Relaxed point defects in SbBrTe2Mg4 (I-42m)

Each is one defect in a periodic cell, named by the atoms that it adds and removes. Nearby atoms may have rearranged, and its site needn't be the most stable one. Unless it was free, the lattice is the bulk crystal's, which may come from another functional.

One Br vacancy (Br5Mg24Sb6Te12, charge -1), relaxed in r2SCAN+rVV10:
47
Lattice="3.1636 -9.4909 -6.5482 3.1636 9.4909 -6.5482 9.4909 -3.1636 6.5482" pbc="T T T"
Te 6.38 -3.102 -9.773
Te 9.424 -0.032 -9.765
Te 6.294 3.104 -9.779
Mg 4.689 -4.626 -8.186
Mg 7.667 -1.329 -7.878
Mg 4.983 1.351 -7.898
Sb 9.433 -3.065 -6.595
Sb 3.24 3.085 -6.591
Br 6.322 6.317 -6.551
Br 6.337 -6.308 -6.548
Sb 3.259 -3.074 -6.485
Sb 9.382 3.073 -6.524
Mg 5.017 -1.325 -5.221
Mg 7.66 1.333 -5.206
Mg 4.708 -7.949 -4.903
Mg 14.316 -4.684 -4.908
Mg 7.988 -4.625 -4.907
Mg 11.008 -1.655 -4.877
Mg 4.653 4.668 -4.882
Te 9.495 -6.317 -3.267
Te 6.28 -3.112 -3.329
Te 3.241 -0.045 -3.343
Te 9.423 0.024 -3.322
Te 6.353 3.104 -3.332
Te 9.489 6.326 -3.27
Te 12.716 -3.124 -3.236
Mg 4.823 -4.821 -1.682
Mg 1.582 -1.526 -1.668
Mg 11.154 1.445 -1.67
Mg 4.786 1.536 -1.655
Mg 7.774 4.819 -1.664
Mg 11.141 -11.117 -1.622
Mg 7.812 -7.846 -1.641
Mg 11.185 -4.808 -1.632
Mg 7.832 -1.535 -1.645
Br 9.534 -9.465 -0.003
Br 9.454 -3.193 0.005
Sb 0.044 -0.003 -0.021
Sb 6.286 -0.012 0.008
Br 9.489 3.158 -0.016
Mg 7.783 -4.868 1.617
Mg 11.172 -1.533 1.638
Mg 7.841 1.528 1.608
Mg 11.211 -7.828 1.655
Mg 4.742 -1.527 1.658
Te 9.491 -6.332 3.261
Te 9.507 0.021 3.262

One Br vacancy (Br5Mg24Sb6Te12, charge -2, atomic moments summing to 0.3 μB), relaxed in r2SCAN+rVV10:
47
Lattice="3.1636 -9.4909 -6.5482 3.1636 9.4909 -6.5482 9.4909 -3.1636 6.5482" pbc="T T T"
Te 6.381 -3.153 -9.884
Te 6.28 3.143 -9.856
Te 9.456 -0.019 -9.834
Mg 4.708 -4.561 -8.188
Mg 7.454 -1.142 -8.016
Mg 5.145 1.136 -8.041
Sb 9.271 -2.918 -6.666
Sb 3.368 2.905 -6.643
Br 6.319 6.298 -6.551
Br 6.342 -6.285 -6.545
Sb 3.398 -2.91 -6.464
Sb 9.279 2.91 -6.441
Mg 5.21 -1.16 -5.087
Mg 7.486 1.13 -5.086
Mg 4.709 -7.935 -4.922
Mg 14.28 -4.7 -4.928
Mg 8.005 -4.559 -4.892
Mg 10.916 -1.625 -4.918
Mg 4.66 4.561 -4.902
Te 12.641 -3.119 -3.35
Te 3.209 -0.049 -3.264
Te 6.372 3.139 -3.255
Te 9.483 6.329 -3.268
Te 9.502 -6.285 -3.246
Te 6.281 -3.18 -3.225
Te 9.462 0.022 -3.232
Mg 11.144 -11.094 -1.637
Mg 7.779 -7.838 -1.647
Mg 4.823 -4.934 -1.643
Mg 11.225 -4.769 -1.63
Mg 7.855 -1.561 -1.617
Mg 1.55 -1.532 -1.63
Mg 11.281 1.353 -1.641
Mg 4.786 1.546 -1.636
Mg 7.699 4.93 -1.623
Br 9.574 -9.406 -0.061
Sb 0.01 0.008 -0.014
Sb 6.313 -0.003 0.011
Br 9.477 3.159 -0.007
Br 9.426 -3.24 0.052
Mg 11.302 -7.709 1.598
Mg 7.697 -4.956 1.633
Mg 4.755 -1.533 1.622
Mg 7.849 1.554 1.613
Mg 11.208 -1.543 1.653
Te 9.501 -6.344 3.257
Te 9.53 0.049 3.265

One Te vacancy (Br6Mg24Sb6Te11, charge +2), relaxed in r2SCAN+rVV10:
47
Lattice="3.1636 -9.4909 -6.5482 3.1636 9.4909 -6.5482 9.4909 -3.1636 6.5482" pbc="T T T"
Te 6.34 -3.199 -9.823
Te 9.348 0.065 -9.757
Mg 4.663 -4.743 -8.263
Mg 7.925 -1.707 -8.137
Mg 4.446 1.146 -7.752
Br 6.421 -6.301 -6.655
Sb 3.238 -3.177 -6.569
Sb 3.284 3.239 -6.611
Sb 9.525 -3.152 -6.531
Sb 15.694 -3.068 -6.535
Sb 9.495 3.127 -6.518
Br 6.339 -0.113 -6.41
Br 6.25 6.454 -6.432
Mg 5.158 -8.247 -5.425
Mg 14.318 -4.764 -4.922
Mg 8.032 -4.699 -4.907
Mg 11 -1.612 -4.891
Mg 7.972 1.632 -4.856
Mg 4.749 4.668 -4.854
Mg 4.626 -1.7 -4.774
Te 9.552 -6.358 -3.312
Te 6.32 -3.242 -3.264
Te 12.695 -3.169 -3.324
Te 3.117 0.052 -3.296
Te 9.477 6.309 -3.254
Te 9.474 -0.027 -3.234
Te 6.394 3.184 -3.236
Te 12.667 3.151 -3.243
Mg 11.124 -11.063 -1.743
Mg 7.809 -7.77 -1.737
Mg 11.159 -4.813 -1.666
Mg 1.433 -1.4 -1.654
Mg 4.871 1.495 -1.71
Mg 7.857 -1.572 -1.609
Mg 11.101 1.505 -1.64
Mg 7.908 4.786 -1.554
Mg 5.112 -4.251 -1.05
Br 9.381 -9.458 -0.11
Br 9.521 -3.183 -0.029
Sb 6.222 -0.108 0
Br 9.524 3.126 -0.003
Mg 10.662 -7.531 1.155
Mg 11.166 -1.474 1.519
Mg 7.819 1.481 1.521
Mg 7.859 -4.788 1.66
Mg 4.751 -1.475 1.808
Te 9.491 0.004 3.154

One Te vacancy (Br6Mg24Sb6Te11, charge -2), relaxed in r2SCAN+rVV10:
47
Lattice="3.1636 -9.4909 -6.5482 3.1636 9.4909 -6.5482 9.4909 -3.1636 6.5482" pbc="T T T"
Te 6.328 -3.117 -9.781
Mg 5.117 2.367 -8.324
Mg 7.977 -1.504 -8.165
Mg 4.691 -4.634 -8.096
Br 6.394 -6.247 -6.655
Sb 9.491 -3.115 -6.552
Br 6.39 -0.06 -6.405
Br 6.297 6.365 -6.394
Mg 8.001 1.591 -4.955
Mg 4.633 4.731 -4.951
Mg 3.951 -7.581 -4.868
Mg 7.926 -4.673 -4.937
Mg 14.294 -4.623 -4.894
Mg 4.762 -1.688 -4.89
Mg 11.059 -1.581 -4.934
Te 6.085 -9.215 -3.372
Te 9.598 -6.229 -3.294
Te 6.32 3.165 -3.329
Te 6.112 -3.458 -3.177
Te 12.887 -2.85 -3.242
Te 3.184 -0.051 -3.234
Te 9.386 -0.109 -3.204
Mg 7.88 -7.834 -1.693
Mg 4.431 -5.516 -1.704
Mg 11.289 -4.597 -1.699
Mg 11.125 1.48 -1.656
Mg 7.825 4.829 -1.668
Mg 11.098 -11.169 -1.591
Mg 1.572 -1.712 -1.626
Mg 7.66 -1.688 -1.613
Mg 4.788 1.571 -1.618
Br 9.409 -9.557 -0.18
Sb 12.684 6.216 -0.08
Sb 6.428 -6.345 0.031
Sb 12.611 -6.222 0.007
Br 9.484 -3.164 0.029
Sb 6.287 0.001 0.031
Sb 12.61 -0.037 0.009
Br 9.453 3.177 -0.021
Mg 11.755 -8.299 1.644
Mg 7.888 1.515 1.626
Mg 7.993 -4.923 1.704
Mg 11.13 -1.562 1.675
Mg 4.637 -1.413 1.685
Te 9.71 -6.615 3.191
Te 6.323 -3.164 3.204
Te 9.503 0.003 3.329

One Sb vacancy (Br6Mg24Sb5Te12, charge +3), relaxed in r2SCAN+rVV10:
47
Lattice="3.1636 -9.4909 -6.5482 3.1636 9.4909 -6.5482 9.4909 -3.1636 6.5482" pbc="T T T"
Te 6.412 -3.134 -9.859
Te 6.229 3.21 -9.861
Mg 4.729 1.566 -8.152
Mg 4.799 -4.573 -8.057
Mg 7.895 -1.511 -8.133
Sb 9.456 -3.105 -6.633
Sb 3.181 -3.013 -6.557
Br 6.397 -6.276 -6.509
Br 6.336 0.041 -6.541
Sb 9.48 3.137 -6.531
Br 6.285 6.244 -6.541
Mg 10.933 -1.611 -4.977
Mg 8.065 -4.561 -4.87
Mg 4.717 -1.516 -4.902
Mg 7.97 1.619 -4.884
Mg 4.629 4.52 -4.874
Mg 13.712 -5.287 -4.475
Mg 5.265 -7.342 -4.432
Te 12.661 -3.085 -3.377
Te 6.362 -9.519 -3.298
Te 9.543 -6.32 -3.296
Te 6.244 -3.198 -3.282
Te 9.447 -0.057 -3.267
Te 12.571 3.119 -3.296
Te 3.154 0.071 -3.162
Te 6.329 3.113 -3.233
Te 9.533 6.234 -3.231
Mg 10.613 -10.53 -2.178
Mg 2.069 -2.135 -2.109
Mg 11.14 1.377 -1.65
Mg 7.859 -7.795 -1.633
Mg 4.792 -4.851 -1.592
Mg 11.109 -4.69 -1.647
Mg 7.82 -1.596 -1.646
Mg 7.796 4.785 -1.614
Mg 4.912 1.477 -1.515
Br 9.505 -9.453 -0.068
Br 9.481 -3.174 -0.004
Sb 12.641 -0.117 -0.002
Br 9.463 3.103 -0.016
Sb 6.353 -0.138 0.088
Mg 11.109 -7.772 1.508
Mg 7.898 -4.762 1.526
Mg 4.781 -1.667 1.629
Mg 11.075 -1.604 1.61
Mg 7.86 1.483 1.599
Te 9.634 0.104 3.312

One Sb vacancy (Br6Mg24Sb5Te12, charge -3), relaxed in r2SCAN+rVV10:
47
Lattice="3.1636 -9.4909 -6.5482 3.1636 9.4909 -6.5482 9.4909 -3.1636 6.5482" pbc="T T T"
Mg 5.731 -1.322 -11.687
Te 6.412 -3.288 -9.715
Mg 4.711 1.627 -8.279
Mg 8.06 -1.619 -8.249
Mg 4.686 -4.742 -8.105
Br 6.413 -6.266 -6.603
Sb 9.543 -3.146 -6.559
Br 6.339 -0.006 -6.548
Br 12.571 0.053 -6.523
Br 6.424 6.27 -6.324
Mg 3.892 -8.207 -5.206
Mg 7.914 -4.65 -4.984
Mg 8.007 1.566 -4.954
Mg 4.713 4.663 -4.952
Mg 11.156 -1.667 -4.945
Mg 4.509 -1.553 -4.751
Te 12.93 -3.269 -3.515
Te 6.18 -9.366 -3.434
Te 12.619 3.075 -3.355
Te 9.469 -6.264 -3.302
Te 6.291 -3.124 -3.267
Te 9.531 -0.094 -3.277
Te 6.341 3.07 -3.299
Te 3.192 -6.215 -3.223
Te 2.886 -0.056 -3.028
Mg 11.275 -4.748 -1.799
Mg 7.811 -7.899 -1.702
Mg 7.879 4.797 -1.693
Mg 7.867 -1.549 -1.579
Mg 4.732 1.484 -1.625
Mg 11.131 1.52 -1.617
Mg 4.742 -4.702 -1.515
Mg 11.967 -11.343 -1.359
Br 9.391 3.073 -0.194
Sb 6.332 -6.325 -0.024
Sb 12.649 -6.256 0.003
Br 9.48 -3.156 0.005
Sb 12.656 -0.095 -0.013
Sb 6.276 -0.046 0.021
Mg 11.108 -7.924 1.542
Mg 7.821 1.625 1.506
Mg 7.775 -4.81 1.708
Mg 11.108 -1.504 1.724
Mg 4.844 -1.54 1.817
Te 9.439 0.147 3.194
Te 6.5 -3.077 3.468
Mg 10.1 -4.484 5.234

One Sb vacancy (Br6Mg24Sb5Te12, charge -2, atomic moments summing to 0.2 μB), relaxed in r2SCAN+rVV10:
47
Lattice="3.1636 -9.4909 -6.5482 3.1636 9.4909 -6.5482 9.4909 -3.1636 6.5482" pbc="T T T"
Te 6.418 -3.249 -9.776
Mg 4.721 1.609 -8.274
Mg 8.038 -1.603 -8.248
Mg 4.703 -4.678 -8.134
Br 6.378 -6.249 -6.605
Sb 9.544 -3.133 -6.584
Sb 9.486 3.161 -6.551
Br 6.328 -0.013 -6.533
Sb 3.185 3.043 -6.543
Br 6.442 6.245 -6.314
Mg 3.986 -8.132 -5.298
Mg 15.084 -4.57 -5.248
Mg 7.91 -4.621 -4.996
Mg 11.161 -1.648 -4.981
Mg 8.001 1.548 -4.936
Mg 4.744 4.627 -4.933
Mg 4.464 -1.575 -4.713
Te 12.962 -3.26 -3.576
Te 6.142 -9.372 -3.491
Te 9.463 -6.259 -3.334
Te 3.166 -6.241 -3.279
Te 6.274 -3.129 -3.267
Te 9.546 -0.112 -3.274
Te 6.353 3.054 -3.256
Te 12.609 3.108 -3.298
Te 2.855 -0.058 -2.965
Mg 11.297 -4.761 -1.853
Mg 7.761 -7.853 -1.749
Mg 7.91 4.774 -1.654
Mg 7.871 -1.567 -1.584
Mg 4.727 1.491 -1.574
Mg 11.135 1.484 -1.598
Mg 4.738 -4.747 -1.545
Mg 11.836 -11.226 -1.274
Mg 0.714 -1.342 -1.257
Br 9.44 3.069 -0.127
Br 9.429 -9.416 -0.013
Sb 12.639 -6.233 -0.01
Br 9.496 -3.167 -0.008
Sb 6.287 -0.069 0.029
Mg 7.826 1.585 1.532
Mg 11.081 -7.859 1.553
Mg 7.794 -4.797 1.699
Mg 11.103 -1.526 1.725
Mg 4.864 -1.558 1.827
Te 9.459 0.124 3.233
Te 6.547 -3.073 3.52

One Mg vacancy (Br6Mg23Sb6Te12, charge -2), relaxed in r2SCAN+rVV10:
47
Lattice="3.1636 -9.4909 -6.5482 3.1636 9.4909 -6.5482 9.4909 -3.1636 6.5482" pbc="T T T"
Te 6.294 -3.16 -9.834
Mg 8.073 -1.633 -8.286
Mg 4.714 1.731 -8.26
Mg 4.716 -4.734 -8.147
Br 6.424 -6.233 -6.714
Sb 9.49 -3.163 -6.534
Br 6.325 -0.003 -6.528
Br 12.648 -0.009 -6.511
Br 6.323 6.309 -6.512
Sb 3.447 -9.205 -6.284
Mg 7.905 -4.753 -4.994
Mg 14.433 -4.547 -5.009
Mg 7.971 1.627 -4.976
Mg 4.681 -1.632 -4.942
Mg 11.071 -1.632 -4.947
Mg 4.685 4.728 -4.938
Te 6.218 -9.41 -3.382
Te 3.252 -6.446 -3.36
Te 9.455 -6.357 -3.292
Te 6.3 -3.202 -3.296
Te 12.658 -3.184 -3.275
Te 9.493 -0.013 -3.288
Te 6.327 3.146 -3.307
Te 12.653 3.179 -3.254
Te 3.146 -0.04 -3.248
Mg 7.783 -7.979 -1.69
Mg 4.684 -4.871 -1.678
Mg 11.119 -4.839 -1.66
Mg 7.828 -1.556 -1.658
Mg 11.115 1.534 -1.619
Mg 4.75 1.558 -1.6
Mg 7.838 4.8 -1.64
Mg 11.245 -11.304 -1.516
Mg 1.354 -1.407 -1.514
Sb 6.337 -6.331 -0.057
Sb 12.628 -6.349 0.001
Br 9.483 -3.174 -0.009
Sb 6.321 -0.02 -0.018
Sb 12.64 -0.014 0.007
Br 9.496 3.169 -0.019
Mg 7.825 -4.839 1.625
Mg 7.849 1.503 1.626
Mg 11.207 -7.908 1.734
Mg 4.762 -1.453 1.718
Mg 11.13 -1.53 1.671
Te 6.349 -3.17 3.286
Te 9.454 -0.027 3.298

One Mg vacancy (Br6Mg23Sb6Te12, charge -1, atomic moments summing to 0.4 μB), relaxed in r2SCAN+rVV10:
47
Lattice="3.1636 -9.4909 -6.5482 3.1636 9.4909 -6.5482 9.4909 -3.1636 6.5482" pbc="T T T"
Sb 6.317 -0.009 -13.036
Te 6.335 -3.201 -9.781
Mg 8.086 -1.612 -8.285
Mg 4.712 1.707 -8.248
Mg 4.738 -4.72 -8.082
Br 6.4 -6.281 -6.681
Br 6.36 6.28 -6.557
Sb 9.491 -3.141 -6.536
Br 6.332 0.001 -6.543
Br 12.615 0.029 -6.548
Sb 3.171 3.148 -6.536
Mg 7.9 -4.75 -5.018
Mg 4.696 -1.625 -4.959
Mg 7.967 1.618 -4.971
Mg 11.043 -1.612 -4.936
Mg 4.707 4.703 -4.927
Mg 14.289 -4.681 -4.784
Te 6.119 -9.439 -3.529
Te 3.201 -6.555 -3.483
Te 9.433 -6.369 -3.314
Te 6.292 -3.214 -3.317
Te 9.505 0.015 -3.27
Te 6.387 3.19 -3.291
Te 12.582 -3.174 -3.22
Te 3.22 0.023 -3.249
Mg 7.652 -7.942 -1.814
Mg 4.724 -5 -1.8
Mg 7.833 -1.566 -1.678
Mg 11.052 -4.865 -1.628
Mg 11.136 1.548 -1.593
Mg 4.826 1.612 -1.587
Mg 7.88 4.844 -1.613
Mg 11.146 -10.986 -1.512
Mg 1.68 -1.505 -1.51
Sb 6.341 -6.331 -0.043
Sb 12.606 -6.338 0.02
Br 9.477 -3.171 0.009
Sb 6.344 -0.028 -0.023
Br 9.513 3.191 0.034
Mg 7.847 -4.811 1.637
Mg 7.85 1.509 1.62
Mg 4.829 -1.453 1.741
Mg 11.133 -1.541 1.654
Mg 11.185 -7.848 1.784
Te 6.422 -3.12 3.35
Te 9.516 0.029 3.294
Te 9.516 -6.237 3.374

One interstitial Br atom (Br7Mg24Sb6Te12, charge +1), relaxed in r2SCAN+rVV10:
49
Lattice="3.1636 -9.4909 -6.5482 3.1636 9.4909 -6.5482 9.4909 -3.1636 6.5482" pbc="T T T"
Te 6.21 -3.034 -9.767
Mg 4.638 1.639 -8.631
Mg 8.027 -1.555 -8.275
Mg 4.735 -4.753 -8.124
Mg 6.516 3.883 -7.299
Br 6.737 0.646 -7.246
Sb 3.553 3.281 -6.684
Br 6.409 -6.342 -6.557
Sb 9.386 -3.243 -6.6
Sb 3.292 -3.158 -6.487
Br 6.148 6.496 -6.48
Mg 10.976 -1.622 -5.106
Mg 4.671 -7.845 -4.983
Mg 14.214 -4.65 -4.981
Mg 8.063 -4.791 -4.755
Mg 4.631 4.932 -4.781
Mg 7.49 1.085 -4.72
Br 6.672 -1.329 -4.513
Mg 4.374 -2.409 -4.111
Te 6.353 -9.435 -3.458
Te 3.089 -6.105 -3.484
Te 12.474 -3.207 -3.387
Te 9.769 0.211 -3.386
Te 6.399 3.244 -3.416
Te 9.706 -6.443 -3.239
Te 3.229 -0.024 -3.192
Te 6.432 -3.938 -2.521
Mg 7.891 -1.495 -2.007
Mg 11.157 -10.981 -1.817
Mg 7.757 -7.758 -1.784
Mg 1.309 -1.271 -1.672
Mg 11.361 1.696 -1.679
Mg 4.898 1.59 -1.648
Mg 7.924 4.84 -1.647
Mg 11.198 -4.802 -1.51
Sb 6.217 -5.828 -0.401
Br 9.334 -9.387 -0.157
Sb 6.527 0.005 -0.187
Br 9.587 3.174 -0.095
Sb 12.476 -12.457 0.02
Br 9.685 -3.037 -0.046
Mg 10.937 -7.774 1.401
Mg 4.862 -1.41 1.422
Mg 7.837 -4.477 1.466
Mg 11.474 -1.54 1.495
Mg 8.007 1.469 1.541
Te 9.439 -6.1 3.076
Te 9.74 -0.028 3.106
Te 6.264 -3.023 3.202

One interstitial Br atom (Br7Mg24Sb6Te12, charge -1), relaxed in r2SCAN+rVV10:
49
Lattice="3.1636 -9.4909 -6.5482 3.1636 9.4909 -6.5482 9.4909 -3.1636 6.5482" pbc="T T T"
Sb 6.354 -0.124 -12.967
Te 9.473 -0.003 -9.731
Te 6.667 -3.132 -9.498
Mg 4.441 -4.506 -8.602
Mg 4.755 1.922 -7.87
Mg 8.22 -1.627 -7.84
Sb 3.23 -3.173 -6.583
Br 6.302 -6.354 -6.456
Br 6.359 0.021 -6.451
Br 12.659 -0.042 -6.488
Sb 9.732 -3.376 -6.433
Sb 9.38 3.196 -6.397
Mg 4.633 4.867 -4.963
Mg 4.71 -7.949 -4.887
Mg 7.924 -4.74 -4.932
Mg 11.18 -1.755 -4.862
Mg 4.682 -1.619 -4.915
Mg 7.918 1.609 -4.779
Mg 14.569 -4.545 -4.407
Br 12.7 -6.342 -4.25
Te 9.481 -0.174 -3.38
Te 6.099 3.126 -3.403
Te 6.348 -3.12 -3.274
Te 3.127 0.004 -3.279
Te 3.196 -6.289 -3.221
Te 9.223 -6.377 -3.104
Te 12.83 -2.882 -2.985
Mg 11.405 -5.059 -2.028
Mg 11.113 1.509 -1.916
Mg 7.761 4.739 -1.914
Mg 4.858 -4.767 -1.622
Mg 1.497 -1.557 -1.642
Mg 7.888 -1.541 -1.552
Mg 4.672 1.605 -1.58
Mg 11.006 -11.37 -1.455
Mg 7.712 -7.882 -1.423
Br 9.478 3.163 -1.005
Sb 6.334 0.108 -0.054
Br 3.175 -3.115 -0.031
Br 9.456 -3.132 0.019
Sb 12.459 0.23 0.079
Mg 11.211 -7.879 1.561
Mg 7.88 -4.723 1.607
Mg 11.054 -1.55 1.591
Mg 4.788 -1.393 1.582
Mg 7.66 1.353 1.954
Te 9.579 -6.314 3.125
Te 6.26 -3.091 3.172
Te 9.37 -0.323 3.428

One interstitial Te atom (Br6Mg24Sb6Te13, charge -2), relaxed in r2SCAN+rVV10:
49
Lattice="3.1636 -9.4909 -6.5482 3.1636 9.4909 -6.5482 9.4909 -3.1636 6.5482" pbc="T T T"
Te 6.352 -3.074 -9.809
Te 9.34 0.076 -9.769
Mg 4.747 1.614 -8.234
Mg 7.945 -1.603 -8.086
Mg 4.787 -4.456 -7.903
Sb 3.292 3.197 -6.586
Sb 9.31 3.173 -6.553
Br 6.273 0.038 -6.502
Br 6.271 6.375 -6.475
Br 6.259 -6.195 -6.445
Sb 9.302 -3.098 -6.292
Br 12.402 0.065 -6.251
Mg 14.495 -4.681 -5.165
Mg 4.649 -7.91 -5.047
Mg 4.627 -1.48 -4.868
Mg 4.7 4.743 -4.872
Mg 7.826 1.77 -4.808
Mg 10.848 -1.632 -4.56
Mg 8.194 -4.384 -4.174
Te 12.948 -3.214 -3.472
Te 3.11 -6.288 -3.372
Te 9.465 -6.663 -3.2
Te 3.205 0.132 -3.17
Te 12.591 3.172 -3.191
Te 6.068 -2.985 -3.09
Te 9.275 0.216 -3.096
Te 6.199 3.243 -3.108
Te 9.137 6.26 -3.023
Br 9.656 -3.164 -2.265
Mg 11.376 -5.029 -1.976
Mg 4.627 -4.774 -1.612
Mg 1.569 -1.503 -1.641
Mg 11.114 1.541 -1.556
Mg 7.787 -7.967 -1.412
Mg 4.617 1.7 -1.427
Mg 7.799 -1.557 -1.27
Mg 7.642 4.787 -1.291
Sb 12.551 -6.184 0.142
Sb 6.106 0.071 0.081
Br 9.466 3.167 0.074
Te 9.083 -2.787 1.078
Mg 10.94 -7.851 1.587
Mg 7.86 1.344 1.655
Mg 7.538 -4.883 1.838
Mg 4.726 -1.494 1.788
Mg 11.255 -1.307 1.753
Te 9.712 0.356 3.405
Mg 8.52 -2.125 3.802
Sb 9.46 -2.99 6.282

One interstitial Te atom (Br6Mg24Sb6Te13, charge -1, atomic moments summing to 0.5 μB), relaxed in r2SCAN+rVV10:
49
Lattice="3.1636 -9.4909 -6.5482 3.1636 9.4909 -6.5482 9.4909 -3.1636 6.5482" pbc="T T T"
Te 6.375 -3.096 -9.792
Te 9.322 0.125 -9.793
Mg 4.724 1.627 -8.24
Mg 7.95 -1.572 -8.109
Mg 4.89 -4.485 -7.842
Sb 3.254 3.192 -6.581
Sb 9.336 3.18 -6.597
Br 6.367 -6.297 -6.451
Br 6.26 0.06 -6.511
Br 6.269 6.357 -6.457
Sb 9.266 -3.067 -6.29
Br 12.421 0.045 -6.295
Mg 4.627 -7.846 -5.057
Mg 14.535 -4.682 -5.133
Mg 4.594 -1.458 -4.93
Mg 7.83 1.761 -4.881
Mg 4.682 4.675 -4.822
Mg 10.868 -1.661 -4.573
Mg 8.157 -4.342 -4.179
Te 12.956 -3.224 -3.475
Te 3.07 -6.253 -3.376
Te 9.424 -6.643 -3.273
Te 3.161 0.104 -3.183
Te 9.327 0.251 -3.158
Te 12.558 3.231 -3.248
Te 6.018 -2.948 -3.109
Te 6.23 3.164 -3.081
Te 9.096 6.253 -2.964
Br 9.678 -3.173 -2.242
Mg 11.399 -5.084 -2.041
Mg 4.614 -4.774 -1.62
Mg 1.567 -1.557 -1.628
Mg 11.138 1.575 -1.575
Mg 7.834 -1.512 -1.506
Mg 4.74 1.504 -1.451
Mg 7.815 -7.984 -1.43
Mg 7.585 4.775 -1.252
Sb 12.55 -6.214 0.108
Br 9.479 3.178 0.087
Sb 6.294 -0.039 0.292
Te 8.886 -2.605 1.066
Mg 10.902 -7.838 1.561
Mg 8.035 1.484 1.711
Mg 7.438 -4.847 1.845
Mg 11.208 -1.254 1.795
Mg 4.635 -1.558 1.851
Te 9.709 0.35 3.518
Mg 8.446 -2.092 3.923
Sb 9.501 -3.021 6.302

One interstitial Sb atom (Br6Mg24Sb7Te12, charge +3), relaxed in r2SCAN+rVV10:
49
Lattice="3.1636 -9.4909 -6.5482 3.1636 9.4909 -6.5482 9.4909 -3.1636 6.5482" pbc="T T T"
Te 6.117 -3.031 -9.848
Te 6.191 3.13 -9.561
Mg 7.944 -1.544 -8.339
Mg 4.321 1.638 -8.131
Mg 4.871 -4.753 -8.033
Sb 9.413 -3.066 -6.661
Br 6.183 0.125 -6.625
Br 6.552 -6.377 -6.485
Sb 3.417 -9.426 -6.418
Sb 3.378 -3.231 -6.399
Mg 7.84 1.659 -5.079
Mg 14.198 -4.513 -5.024
Mg 10.886 -1.507 -5.021
Mg 8.227 -4.802 -4.938
Mg 5.016 -1.708 -4.863
Mg 4.359 4.789 -4.915
Mg 4.729 -7.796 -4.715
Mg 9.866 -9.403 -3.698
Te 6.263 3.359 -3.521
Te 6.589 -9.439 -3.39
Te 9.812 -6.604 -3.37
Te 9.399 0.123 -3.374
Te 12.448 -3.118 -3.346
Te 6.591 -3.314 -3.223
Te 3.639 -0.028 -3.058
Mg 11.005 1.871 -1.974
Mg 7.736 5.105 -1.931
Mg 8.223 -1.723 -1.664
Mg 1.67 -1.42 -1.65
Mg 7.878 -7.608 -1.614
Mg 11.375 -5.052 -1.648
Mg 4.865 -4.797 -1.633
Mg 5.18 1.79 -1.534
Mg 10.936 -11.38 -1.191
Br 9.701 3.806 -0.657
Br 3.161 -3.148 -0.079
Br 9.516 -9.448 0.018
Br 9.733 -3.278 0.037
Sb 6.88 0.083 -0.005
Sb 6.36 -6.232 0.087
Sb 12.026 0.182 0.066
Mg 4.743 -1.552 1.239
Sb 9.364 1.161 1.236
Mg 8.002 -4.699 1.576
Mg 11.237 -7.893 1.679
Mg 11.335 -1.88 1.837
Te 6.412 -2.865 3.09
Te 9.681 -6.166 3.195
Te 9.629 -0.431 3.631

One interstitial Sb atom (Br6Mg24Sb7Te12, charge -1), loosely relaxed in r2SCAN+rVV10:
49
Lattice="3.1636 -9.4909 -6.5482 3.1636 9.4909 -6.5482 9.4909 -3.1636 6.5482" pbc="T T T"
Te 6.345 -3.321 -10.083
Te 9.487 -0.083 -9.842
Te 6.273 3.093 -9.752
Mg 4.723 -4.576 -8.225
Mg 7.647 -1.657 -8.196
Mg 4.645 1.224 -8.15
Br 7.339 0.871 -6.902
Sb 5.197 -1.197 -6.824
Sb 9.406 -3.122 -6.711
Sb 3.288 3.084 -6.679
Br 6.283 -6.254 -6.577
Sb 15.745 -3.103 -6.426
Mg 10.897 -1.582 -5.1
Mg 4.799 4.575 -5.051
Mg 7.906 -4.583 -5.008
Mg 4.717 -7.945 -4.856
Mg 14.208 -4.713 -4.891
Mg 8.321 1.874 -4.791
Mg 4.391 -1.807 -4.402
Te 12.42 -3.174 -3.478
Te 9.388 -6.331 -3.404
Te 6.397 3.164 -3.28
Te 9.531 -0.036 -3.235
Te 12.728 3.207 -3.15
Te 6.262 -3.337 -3.125
Te 2.983 0.085 -3.043
Mg 7.826 -7.87 -1.668
Mg 10.954 -4.75 -1.744
Mg 7.796 -1.536 -1.674
Mg 11.175 -11.052 -1.591
Mg 11.168 1.491 -1.596
Mg 4.821 1.589 -1.61
Mg 7.883 4.834 -1.636
Mg 4.861 -5.071 -1.479
Mg 1.491 -1.537 -1.367
Sb 12.453 -6.342 -0.099
Br 9.488 3.145 -0.051
Br 9.52 -9.445 0.002
Br 3.25 -3.193 0.04
Br 9.603 -2.989 -0.009
Sb 6.34 0.018 -0.022
Sb 6.765 -6.137 0.132
Mg 4.858 -1.515 1.639
Mg 11.246 -1.395 1.64
Mg 7.862 1.561 1.593
Mg 8.178 -4.54 1.722
Mg 11.139 -7.871 1.758
Te 6.407 -3.111 3.312
Te 9.5 0.06 3.256
